Computed properties of Sc3RuCoAl3Ga (P-6)

This crystal was derived from Sc3RuCoGa4 (P-6; itself a constructed crystal) by replacing 75% of the Ga by Al in an ordered pattern.

Method
r2SCAN: meta-GGA DFT (VASP), gave the structure
PBEsol: plane-wave DFT (VASP), relaxed for itself
MACE-MPA-0: machine-learned potential, relaxed for itself
LDA: plane-wave DFT (GPAW), at the r2SCAN geometry

Computing times, on virtual CPUs of a shared AMD EPYC server
Method | k-points | One run
r2SCAN (VASP) | 5×5×9 | not given
PBEsol (VASP) | 5×5×9 | not given
LDA (GPAW) | 5×5×9 | 4.4 min on 2 CPUs
r2SCAN+rVV10 (VASP) | 5×5×9 | not given
MACE-MPA-0 | n/a | under 1 s on 1 CPU
One run is the wall time to compute the 9-atom cell from scratch, at fixed geometry with those k-points, plus any analysis of its bands, orbitals and charges, which differs between methods.

The properties listed below are for a state with no moment on Co. The density of states is a broadened average over interpolated bands, and can be 20% or more from the value at the Fermi level itself.

Structure
The crystal is hexagonal (P-6). Its primitive cell in fractional coordinates:
a, b, c = 7.32, 7.32, 3.226 Å; α, β, γ = 90°, 90°, 120°
Sc 0.9535 0.6975 0
Sc 0.3025 0.256 0
Sc 0.744 0.0465 0
Co 0 0 0.5
Ga 0.6667 0.3333 0.5
Al 0.3359 0.9378 0.5
Al 0.0622 0.3981 0.5
Al 0.6019 0.6641 0.5
Ru 0.3333 0.6667 0

Stability
At 0 K, MACE-MPA-0 finds no imaginary vibration in a supercell of 36 atoms. Its r2SCAN energy of mixing from Sc3RuCoGa4 and Sc3RuCoAl4 in the P-6 structure is −41 meV/atom.

Properties
Formation energy (eV/atom): r2SCAN gives −0.618, PBEsol gives −0.607, MACE-MPA-0 gives −0.625
Volume per atom (Å³): r2SCAN gives 16.63, PBEsol gives 16.32, MACE-MPA-0 gives 16.61
Bulk modulus (GPa): MACE-MPA-0 gives 107
Density of states within 0.4 eV of E_F (states/eV per atom): r2SCAN gives 0.53, PBEsol gives 0.58, LDA gives 0.59

It has no band gap in r2SCAN.